Relaxed structures from a DFT study of the asymmetric 35.4° grain boundary (1 -4 1)/(-11 -4 5) (Σ27) in L12 Al3Lu

They can include metastable forms and reference structures, such as a clean host or a free molecule. Learned potentials proposed many of the starting structures, and made any amorphous part.

A form of the boundary (279 Al and 93 Lu atoms), relaxed in r2SCAN:
372
Lattice="13.7969 0 0.009 -6.2713 15.9642 0.0083 4.1904 1.9058 31.1013" pbc="T T T"
Al 0 0 0
Lu 1.239 2.679 0.047
Al 2.509 5.335 0.053
Al 6.279 1.948 0.508
Al 7.511 4.586 0.536
Al 8.782 7.25 0.506
Al -3.757 9.893 0.48
Al -2.489 12.55 0.466
Al -1.258 15.207 0.479
Al 3.769 14.478 0.936
Lu 11.29 1.197 0.975
Al -1.265 3.875 0.988
Lu -0.004 6.532 1.008
Al 1.266 9.164 0.966
Lu 2.513 11.808 0.967
Al 7.541 11.06 1.427
Al -5.004 13.738 1.427
Al 2.49 0.43 1.463
Al 3.764 3.103 1.483
Al 5.018 5.77 1.539
Al 6.267 8.38 1.524
Lu 1.237 15.647 1.915
Al 8.777 2.353 2.003
Lu 10.036 5.057 1.992
Al -2.496 7.695 1.987
Lu -1.228 10.349 1.952
Al 0.014 13.008 1.972
Al 5.034 12.291 2.393
Al 6.273 14.933 2.416
Al -0.036 1.621 2.476
Al 1.225 4.331 2.514
Al 2.519 6.959 2.503
Al 3.786 9.575 2.456
Al 4.985 0.869 2.934
Al -3.737 11.523 2.931
Lu -2.519 14.162 2.912
Lu 6.255 3.544 3.024
Al 7.524 6.22 2.999
Lu 8.804 8.874 2.963
Al 11.348 2.866 3.4
Al 2.517 13.48 3.419
Al 3.776 16.001 3.357
Al -1.23 5.507 3.526
Al 0.042 8.161 3.494
Al 1.243 10.844 3.455
Al 3.68 4.663 3.806
Lu 7.567 12.701 3.81
Lu 2.438 2.056 3.889
Al 6.292 10.056 3.866
Al -5.061 15.362 3.862
Lu 4.978 7.254 4.216
Al 7.455 1.195 4.347
Al 8.794 3.967 4.412
Al -2.462 9.367 4.398
Al -1.256 12.028 4.441
Al 0.026 14.619 4.442
Al 10.004 6.617 4.533
Lu 3.806 11.3 4.797
Al 5.111 13.867 4.818
Al 2.456 8.73 4.897
Lu 12.451 0.619 4.981
Al -0.052 3.317 4.953
Lu 1.418 5.968 5.097
Al -2.571 15.775 5.301
Al 9.883 1.788 5.359
Al 8.736 10.574 5.436
Al -3.755 13.171 5.42
Al 4.873 2.503 5.516
Al 7.685 7.888 5.477
Al 6.776 5.101 5.62
Al -1.231 7.172 5.804
Al 1.286 12.536 5.828
Lu 11.182 4.357 5.984
Lu -0.028 9.94 5.982
Lu 2.762 15.057 6.021
Al 7.555 14.292 6.218
Al 1.182 0.845 6.268
Al 5.206 9.35 6.258
Al 6.378 11.769 6.34
Al 4.279 5.038 6.472
Al 2.13 3.344 6.587
Al 10.134 8.446 6.553
Al -2.682 10.977 6.825
Lu 7.624 2.415 6.914
Al 3.447 7.512 7.1
Lu -1.177 13.588 7.055
Al 5.207 0.598 7.266
Al 6.06 7.036 7.327
Al 4.017 12.541 7.305
Al -0.174 5.031 7.445
Al 12.912 2.447 7.54
Al 2.674 10.151 7.461
Al -3.761 14.958 7.627
Al 10.416 1.294 7.819
Al 7.448 9.596 7.832
Lu 8.874 6.068 7.921
Lu 8.751 12.33 8.05
Lu 0.711 7.868 8.214
Al 1.045 15.483 8.235
Al 2.291 5.42 8.292
Al 11.674 7.034 8.299
Al 6.5 4.459 8.473
Lu 6.64 15.717 8.648
Lu 4.065 2.982 8.671
Al 1.66 1.323 8.808
Al 4.864 9.114 8.836
Lu 1.469 12.635 8.936
Al 11.382 4.501 9.045
Al -0.937 10.886 9.013
Al 3.957 14.389 8.995
Al 8.993 3.29 9.316
Lu 10.163 9.493 9.37
Al 6.509 1.754 9.581
Al 6.279 12.981 9.726
Al -2.211 16.097 9.658
Lu 5.053 6.442 9.927
Al 7.687 7.894 9.866
Al 3.96 11.485 9.989
Al 9.022 14.656 9.961
Lu 0.305 3.597 10.109
Al 11.598 1.976 10.288
Al 1.49 9.898 10.255
Lu 2.724 16.497 10.434
Al -1.047 8.393 10.491
Al 2.897 4.754 10.649
Lu -2.297 13.26 10.579
Al 10.196 6.842 10.651
Al 0.219 14.826 10.659
Al 7.757 5.351 10.836
Lu 6.496 10.291 10.977
Al 9.052 11.73 10.989
Al 5.361 3.819 11.098
Al 2.728 2.179 11.194
Al 14.012 0.793 11.263
Al 5.247 15.214 11.346
Al 3.956 8.752 11.367
Lu 1.489 7.193 11.467
Al 2.738 13.693 11.498
Al 12.741 5.738 11.612
Al 0.214 12.112 11.639
Lu 10.291 4.167 11.813
Al -2.273 10.587 11.833
Al 7.786 2.668 12.006
Al 8.988 9.088 12.086
Lu 5.27 1.125 12.171
Al 6.467 7.579 12.315
Al -3.511 15.506 12.268
Lu 7.719 14.006 12.392
Al 5.214 12.499 12.473
Al 4.02 6.142 12.612
Al 1.344 4.53 12.749
Lu 2.711 10.982 12.72
Al 12.778 2.992 12.768
Al 10.277 1.466 12.916
Al 0.226 9.421 12.926
Lu 11.499 7.908 13.105
Al 1.489 15.883 13.066
Al -1.05 14.339 13.184
Al 9.004 6.389 13.276
Al 10.267 12.809 13.312
Lu 6.514 4.873 13.51
Al 7.732 11.29 13.496
Al 3.979 3.355 13.63
Al 5.237 9.796 13.691
Lu 15.271 1.791 13.776
Al 2.704 8.269 13.947
Al 6.489 16.242 13.869
Lu 3.986 14.709 14.007
Al 0.213 6.746 14.12
Al 1.466 13.19 14.178
Al 11.534 5.208 14.272
Lu -1.03 11.646 14.333
Al 9.023 3.69 14.452
Al 10.258 10.123 14.523
Al 6.506 2.158 14.619
Lu 7.748 8.593 14.742
Al -2.276 16.6 14.742
Al 8.994 15.043 14.848
Al 5.254 7.077 14.975
Al 6.486 13.523 14.983
Lu 2.73 5.562 15.151
Al 3.971 12.004 15.155
Al 14.015 4.022 15.299
Lu 11.517 2.495 15.408
Al 1.472 10.484 15.368
Al 9.004 0.965 15.549
Al -1.03 8.947 15.549
Al 10.265 7.41 15.73
Lu 0.219 15.399 15.689
Al -2.279 13.872 15.798
Al 7.766 5.89 15.943
Lu 9.006 12.332 15.946
Al 5.25 4.371 16.114
Al 6.482 10.817 16.122
Al 2.742 2.851 16.249
Al 14.013 1.294 16.355
Lu 3.989 9.301 16.355
Al 5.23 15.736 16.478
Al 1.478 7.771 16.574
Al 2.713 14.204 16.645
Lu 12.766 6.248 16.764
Al 0.203 12.686 16.825
Al 10.27 4.704 16.919
Al 11.523 11.148 16.977
Lu 7.75 3.185 17.09
Al 5.247 1.652 17.228
Al 9.033 9.625 17.15
Lu -3.535 16.103 17.321
Al 6.499 8.098 17.406
Al 7.757 14.539 17.467
Al 4.004 6.604 17.601
Lu 5.222 13.021 17.587
Al 1.469 5.085 17.785
Al 2.732 11.505 17.821
Al 12.787 3.555 17.913
Al 10.247 2.011 18.031
Lu 0.237 9.986 17.992
Al 11.51 8.473 18.171
Al 1.459 16.428 18.181
Al 10.392 13.364 18.348
Al -1.042 14.902 18.329
Lu 9.026 6.912 18.377
Al 7.717 11.752 18.485
Al 6.522 5.395 18.624
Lu 4.017 3.888 18.706
Al 15.247 2.388 18.83
Al 5.269 10.315 18.782
Lu 6.467 16.769 18.926
Al 2.749 8.806 19.011
Al 3.951 15.226 19.091
Al 0.213 7.307 19.255
Lu 1.445 13.727 19.284
Al 11.522 5.782 19.458
Al -1.005 12.156 19.485
Al 8.998 4.202 19.599
Lu 10.247 10.701 19.63
Al 7.78 9.142 19.73
Al 6.489 2.68 19.751
Al -2.276 17.101 19.834
Al 9.008 15.715 19.903
Al 6.375 14.075 19.999
Al 2.684 6.164 20.108
Lu 5.24 7.603 20.12
Al 3.979 12.543 20.261
Al 11.517 3.068 20.438
Al 1.54 11.052 20.447
Al 8.839 13.14 20.449
Lu 14.033 4.634 20.518
Al 12.783 9.501 20.606
Lu 9.012 1.397 20.663
Al 10.246 7.996 20.842
Al 0.138 15.918 20.809
Lu 11.432 14.297 20.988
Al 2.714 3.238 21.137
Al 7.776 6.409 21.108
Al 4.05 10 21.232
Lu 6.683 11.452 21.171
Al 13.948 1.797 21.439
Al 5.458 4.913 21.371
Al 5.227 16.14 21.516
Lu 1.573 8.401 21.727
Al 2.743 14.604 21.781
Al 7.78 3.505 22.102
Al 12.673 7.008 22.085
Al 0.354 13.393 22.052
Lu 10.268 5.259 22.161
Al 6.872 8.78 22.261
Al 10.076 16.571 22.289
Lu 5.097 2.177 22.45
Lu 7.671 14.912 22.426
Al 5.236 13.435 22.624
Al 0.062 10.86 22.798
Al 9.445 12.474 22.805
Al 10.692 2.411 22.863
Lu 11.025 10.026 22.883
Lu 2.985 5.564 23.047
Lu 2.862 11.826 23.176
Al 4.288 8.298 23.265
Al 1.321 16.6 23.278
Al 15.497 2.936 23.47
Al 9.063 7.743 23.636
Al -1.176 15.447 23.557
Al 11.91 12.863 23.653
Al 7.719 5.353 23.793
Al 5.676 10.858 23.77
Al 6.529 17.297 23.831
Lu 12.914 4.306 24.042
Al 8.29 10.382 23.997
Lu 4.112 15.479 24.183
Al 14.418 6.917 24.272
Al 1.602 9.448 24.544
Al 9.606 14.55 24.51
Al 7.457 12.856 24.625
Al 5.358 6.125 24.757
Al 6.531 8.544 24.839
Al 10.554 17.049 24.829
Al 4.181 3.602 24.879
Lu 8.975 2.837 25.076
Lu 11.764 7.954 25.115
Lu 0.554 13.537 25.113
Al 10.451 5.358 25.269
Al 12.967 10.722 25.293
Al 4.961 12.793 25.477
Al 4.051 10.006 25.62
Al 6.863 15.391 25.581
Al 15.491 4.723 25.677
Al 3.001 7.32 25.661
Al 1.854 16.106 25.738
Al 14.307 2.119 25.796
Lu 10.318 11.926 26
Al 11.788 14.577 26.144
Lu -0.715 17.275 26.116
Al 9.28 9.164 26.2
Al 6.625 4.027 26.279
Lu 7.931 6.594 26.3
Al 1.733 11.277 26.564
Al 11.71 3.275 26.655
Al 12.992 5.866 26.656
Al 14.198 8.527 26.699
Al 2.943 13.927 26.685
Al 4.281 16.699 26.75
Lu 6.759 10.64 26.881
Al 16.798 2.532 27.236
Al 5.444 7.838 27.232
Lu 9.298 15.838 27.208
Lu 4.169 5.193 27.287
Al 8.056 13.231 27.291
Al 10.493 7.05 27.642
Al 11.694 9.733 27.603
Al 12.966 12.387 27.571
Al 7.96 1.893 27.74
Al 9.219 4.414 27.678
Al 0.389 15.028 27.697
Lu 2.932 9.02 28.134
Al 4.212 11.674 28.098
Lu 5.481 14.35 28.073
Lu 14.255 3.732 28.185
Al 15.473 6.371 28.166
Al 6.751 17.025 28.163
Al 7.951 8.319 28.641
Al 9.217 10.935 28.594
Al 10.511 13.563 28.583
Al 11.773 16.273 28.621
Al 5.463 2.961 28.681
Al 6.702 5.603 28.704
Al 11.722 4.886 29.125
Lu 12.965 7.545 29.145
Al 14.232 10.199 29.11
Lu 1.7 12.837 29.105
Al 2.96 15.541 29.094
Lu 10.5 2.247 29.182
Al 5.469 9.514 29.573
Al 6.718 12.124 29.558
Al 7.972 14.791 29.614
Al 9.246 17.464 29.635
Al 16.74 4.156 29.671
Al 4.195 6.834 29.671
Lu 9.223 6.086 30.13
Al 10.47 8.73 30.132
Lu 11.74 11.362 30.089
Al 13.001 14.019 30.109
Lu 0.446 16.697 30.122
Al 7.967 3.416 30.161
Al 12.995 2.687 30.618
Al 14.225 5.344 30.631
Al 15.493 8.001 30.617
Al 2.954 10.644 30.591
Al 4.225 13.308 30.561
Al 5.458 15.946 30.589
Al 9.228 12.559 31.044
Lu 7.953 9.888 31.101
Lu 10.497 15.215 31.05

A form of the boundary (279 Al and 93 Lu atoms), relaxed in r2SCAN:
372
Lattice="13.7969 0 0.0129 -6.2713 15.9642 0.0025 4.1794 1.9133 31.1016" pbc="T T T"
Al 0 0 0
Lu 3.763 7.982 0.015
Lu 1.239 2.679 0.062
Al 2.509 5.335 0.068
Al 6.279 1.948 0.523
Al 8.782 7.25 0.521
Al -3.757 9.893 0.496
Al -2.489 12.551 0.481
Al -1.258 15.207 0.494
Al 7.511 4.586 0.552
Lu 11.29 1.197 0.99
Al -1.265 3.875 1.003
Lu -0.004 6.532 1.023
Al 1.266 9.164 0.981
Lu 2.513 11.808 0.983
Al 3.769 14.478 0.951
Al 7.541 11.06 1.442
Al -5.004 13.738 1.442
Al 2.49 0.429 1.477
Al 3.764 3.103 1.498
Al 6.267 8.38 1.539
Al 5.018 5.77 1.555
Lu 1.237 15.647 1.931
Al 8.777 2.353 2.019
Lu 10.036 5.057 2.007
Al -2.496 7.695 2.003
Lu -1.229 10.349 1.967
Al 0.014 13.008 1.988
Al 5.034 12.291 2.409
Al 6.273 14.933 2.431
Al -0.037 1.62 2.491
Al 1.225 4.331 2.529
Al 2.519 6.959 2.518
Al 3.785 9.575 2.472
Al 4.985 0.869 2.949
Al -3.737 11.523 2.947
Lu -2.519 14.162 2.927
Lu 6.255 3.544 3.039
Al 7.524 6.22 3.014
Lu 8.804 8.874 2.978
Al 11.347 2.866 3.415
Al 2.517 13.48 3.435
Al 3.776 16.002 3.372
Al -1.23 5.506 3.541
Al 0.042 8.161 3.509
Al 1.243 10.844 3.471
Al 3.68 4.662 3.823
Lu 7.566 12.701 3.825
Lu 2.438 2.056 3.903
Al 6.292 10.056 3.881
Al -5.062 15.362 3.877
Lu 4.977 7.253 4.231
Al 7.455 1.195 4.362
Al 8.794 3.967 4.428
Al -2.462 9.367 4.414
Al 10.004 6.617 4.548
Al -1.255 12.028 4.457
Al 0.026 14.619 4.458
Lu 3.805 11.3 4.813
Al 5.111 13.867 4.834
Al 2.456 8.73 4.913
Lu 12.451 0.619 4.995
Al -0.051 3.317 4.968
Lu 1.418 5.968 5.112
Al -2.571 15.776 5.317
Al 9.883 1.788 5.375
Al -3.755 13.171 5.435
Al 4.872 2.504 5.531
Al 7.685 7.887 5.493
Al 8.735 10.574 5.452
Al 6.775 5.101 5.635
Al -1.231 7.172 5.82
Al 1.285 12.536 5.844
Lu 11.183 4.357 5.999
Lu -0.028 9.94 5.998
Lu 2.761 15.057 6.035
Al 7.556 14.292 6.233
Al 1.182 0.846 6.267
Al 5.206 9.35 6.273
Al 6.377 11.769 6.356
Al 4.28 5.039 6.49
Al 2.134 3.345 6.598
Al 10.134 8.445 6.568
Al -2.682 10.976 6.84
Lu 7.624 2.415 6.929
Al 3.446 7.512 7.116
Lu -1.178 13.589 7.071
Al 5.208 0.598 7.281
Al 6.061 7.036 7.342
Al 4.016 12.543 7.319
Al -0.174 5.03 7.459
Al 2.674 10.152 7.477
Al 12.91 2.446 7.555
Al -3.763 14.959 7.641
Al 10.414 1.293 7.836
Al 7.448 9.596 7.848
Lu 8.874 6.068 7.936
Lu 8.751 12.331 8.065
Lu 0.71 7.867 8.229
Al 2.29 5.419 8.307
Al 11.674 7.033 8.314
Al 1.045 15.483 8.25
Al 6.5 4.458 8.488
Lu 4.065 2.981 8.686
Lu 6.639 15.717 8.662
Al 1.658 1.324 8.822
Al 4.864 9.114 8.851
Al -0.938 10.885 9.028
Lu 1.467 12.635 8.951
Al 3.955 14.389 9.011
Al 11.381 4.5 9.06
Al 8.992 3.289 9.332
Lu 10.162 9.492 9.385
Al 6.509 1.754 9.596
Al 6.277 12.98 9.74
Al -2.212 16.097 9.672
Lu 5.051 6.442 9.941
Al 7.685 7.893 9.881
Al 3.959 11.484 10.004
Al 9.021 14.657 9.975
Lu 0.303 3.598 10.125
Al 11.597 1.975 10.304
Al 1.489 9.898 10.27
Al -1.048 8.393 10.506
Lu 2.723 16.497 10.451
Lu -2.298 13.26 10.594
Al 2.896 4.754 10.663
Al 10.195 6.842 10.666
Al 0.218 14.826 10.674
Al 7.756 5.351 10.852
Lu 6.495 10.29 10.992
Al 9.051 11.729 11.004
Al 5.36 3.82 11.113
Al 2.727 2.178 11.208
Al 14.011 0.793 11.278
Al 3.955 8.752 11.382
Al 5.246 15.214 11.361
Lu 1.488 7.193 11.482
Al 2.737 13.692 11.514
Al 12.74 5.738 11.628
Al 0.213 12.112 11.654
Lu 10.29 4.166 11.828
Al -2.274 10.587 11.848
Al 7.784 2.668 12.022
Al 8.987 9.088 12.101
Lu 5.268 1.125 12.186
Al 6.466 7.579 12.33
Al -3.512 15.506 12.283
Lu 7.718 14.006 12.406
Al 5.213 12.499 12.488
Al 4.019 6.142 12.627
Lu 2.71 10.982 12.735
Al 12.777 2.992 12.783
Al 1.343 4.53 12.764
Al 10.276 1.466 12.931
Al 0.225 9.421 12.941
Lu 11.498 7.908 13.121
Al 1.487 15.883 13.082
Al -1.051 14.339 13.2
Al 9.003 6.388 13.292
Al 10.266 12.809 13.327
Lu 6.513 4.873 13.526
Al 7.731 11.29 13.511
Al 3.978 3.355 13.645
Al 5.236 9.795 13.706
Lu 15.27 1.791 13.791
Al 6.488 16.242 13.883
Al 2.703 8.269 13.962
Lu 3.985 14.709 14.022
Al 0.212 6.745 14.135
Al 1.465 13.19 14.194
Al 11.533 5.208 14.288
Lu -1.031 11.646 14.349
Al 9.022 3.691 14.467
Al 10.257 10.123 14.538
Al 6.505 2.158 14.635
Lu 7.747 8.593 14.757
Al -2.277 16.6 14.757
Al 8.993 15.043 14.863
Al 5.253 7.077 14.991
Al 6.485 13.523 14.998
Lu 2.729 5.562 15.166
Al 3.97 12.004 15.17
Al 14.014 4.022 15.314
Lu 11.516 2.495 15.423
Al 1.471 10.484 15.383
Al 9.003 0.965 15.561
Al -1.031 8.947 15.551
Al 10.234 7.393 15.734
Lu 0.189 15.382 15.694
Al -2.309 13.856 15.803
Al 7.735 5.874 15.947
Lu 8.976 12.315 15.951
Al 5.22 4.354 16.119
Al 6.452 10.801 16.126
Al 2.712 2.834 16.254
Al 13.982 1.277 16.36
Lu 3.958 9.284 16.36
Al 5.2 15.72 16.482
Al 1.448 7.755 16.579
Al 2.683 14.187 16.65
Lu 12.736 6.231 16.768
Al 0.172 12.669 16.829
Al 10.24 4.688 16.923
Al 11.493 11.132 16.982
Lu 7.72 3.168 17.095
Al 5.217 1.636 17.234
Al 9.002 9.609 17.155
Lu -3.565 16.086 17.326
Al 6.469 8.082 17.411
Al 7.727 14.523 17.472
Al 3.974 6.587 17.606
Lu 5.192 13.005 17.591
Al 1.439 5.069 17.79
Al 2.702 11.489 17.825
Al 12.756 3.539 17.917
Al 10.218 1.994 18.035
Lu 0.207 9.969 17.996
Al 11.48 8.456 18.175
Al 1.429 16.411 18.186
Al -1.072 14.885 18.334
Lu 8.995 6.896 18.382
Al 10.362 13.348 18.353
Al 7.686 11.736 18.49
Al 6.492 5.378 18.629
Lu 3.987 3.871 18.711
Al 15.217 2.372 18.834
Al 5.239 10.299 18.787
Lu 6.437 16.753 18.931
Al 2.718 8.79 19.016
Al 3.921 15.209 19.095
Al 13.979 7.291 19.269
Lu 1.415 13.711 19.289
Al 11.492 5.766 19.463
Al -1.035 12.139 19.489
Al 8.968 4.185 19.603
Lu 10.217 10.685 19.635
Al 7.75 9.126 19.735
Al 6.459 2.664 19.756
Al -2.306 17.084 19.839
Al 8.978 15.699 19.909
Al 6.345 14.058 20.004
Al 2.654 6.148 20.113
Lu 5.21 7.587 20.125
Al 3.949 12.527 20.265
Al 11.487 3.051 20.443
Lu 14.003 4.617 20.523
Al 1.51 11.035 20.451
Al 8.809 13.124 20.454
Al 12.753 9.484 20.61
Lu 8.982 1.381 20.666
Al 10.216 7.98 20.847
Al 0.108 15.902 20.813
Lu 11.402 14.28 20.992
Al 2.684 3.22 21.142
Al 7.746 6.393 21.113
Al 4.019 9.984 21.236
Lu 6.654 11.436 21.176
Al 13.917 1.781 21.445
Al 5.428 4.898 21.377
Al 5.196 16.124 21.521
Lu 1.543 8.385 21.732
Al 2.713 14.589 21.785
Al 7.75 3.489 22.106
Al 12.643 6.992 22.089
Al 0.324 13.378 22.057
Lu 10.238 5.243 22.166
Al 6.841 8.763 22.266
Al 10.047 16.553 22.295
Lu 7.64 14.896 22.431
Lu 5.066 2.161 22.455
Al 5.205 13.419 22.629
Al 0.031 10.845 22.803
Al 9.415 12.458 22.81
Al 10.66 2.394 22.867
Lu 10.995 10.011 22.888
Lu 2.954 5.547 23.052
Lu 2.831 11.81 23.181
Al 4.257 8.281 23.269
Al 1.291 16.585 23.281
Al 15.468 2.919 23.476
Al 9.031 7.726 23.64
Al -1.205 15.431 23.562
Al 11.879 12.847 23.658
Al 7.689 5.334 23.798
Al 5.644 10.841 23.775
Al 6.497 17.28 23.836
Lu 12.883 4.288 24.046
Al 8.259 10.365 24.001
Lu 4.081 15.463 24.188
Al 14.387 6.901 24.277
Al 1.571 9.432 24.549
Al 9.571 14.533 24.518
Al 7.425 12.838 24.627
Al 5.328 6.108 24.761
Al 6.499 8.528 24.844
Al 4.149 3.585 24.884
Al 10.523 17.031 24.85
Lu 8.944 2.82 25.082
Lu 11.733 7.938 25.118
Lu 0.522 13.521 25.118
Al 10.42 5.341 25.273
Al 12.936 10.706 25.297
Al 4.93 12.777 25.482
Al 4.02 9.99 25.624
Al 6.833 15.373 25.586
Al 15.46 4.706 25.682
Al 2.97 7.304 25.665
Al 1.822 16.09 25.742
Al 14.276 2.102 25.8
Lu 10.287 11.909 26.005
Al 11.756 14.561 26.149
Lu -0.746 17.258 26.122
Al 9.249 9.148 26.204
Al 6.594 4.011 26.283
Lu 7.899 6.578 26.304
Al 1.701 11.261 26.569
Al 11.679 3.259 26.659
Al 12.96 5.85 26.66
Al 14.167 8.511 26.703
Al 2.911 13.911 26.689
Al 4.25 16.683 26.755
Lu 6.728 10.624 26.885
Al 16.767 2.515 27.24
Al 5.413 7.822 27.236
Lu 9.267 15.822 27.214
Lu 4.139 5.176 27.291
Al 8.024 13.215 27.294
Al 10.462 7.033 27.646
Al 11.663 9.716 27.608
Al 12.935 12.371 27.576
Al 7.929 1.876 27.745
Al 9.188 4.397 27.682
Al 0.358 15.011 27.702
Lu 2.901 9.003 28.138
Al 4.181 11.658 28.103
Lu 5.45 14.333 28.078
Lu 14.224 3.716 28.189
Al 15.442 6.355 28.17
Al 6.72 17.009 28.168
Al 7.919 8.302 28.645
Al 9.186 10.919 28.599
Al 10.48 13.547 28.588
Al 11.741 16.257 28.626
Al 5.432 2.945 28.686
Al 6.671 5.587 28.708
Al 11.691 4.87 29.129
Lu 12.933 7.529 29.15
Al 14.201 10.182 29.114
Lu 1.669 12.821 29.11
Al 2.928 15.524 29.098
Lu 10.468 2.23 29.186
Al 5.438 9.497 29.578
Al 6.687 12.107 29.562
Al 7.941 14.775 29.619
Al 9.215 17.448 29.64
Al 16.709 4.139 29.675
Al 4.164 6.817 29.675
Lu 9.192 6.07 30.134
Al 10.439 8.714 30.136
Lu 11.709 11.345 30.094
Al 12.97 14.003 30.114
Lu 0.415 16.68 30.127
Al 7.936 3.4 30.166
Al 12.963 2.671 30.623
Al 14.194 5.327 30.636
Al 15.462 7.985 30.621
Al 2.923 10.627 30.596
Al 4.194 13.291 30.565
Al 5.426 15.93 30.594
Al 9.196 12.542 31.049
Lu 10.466 15.198 31.055
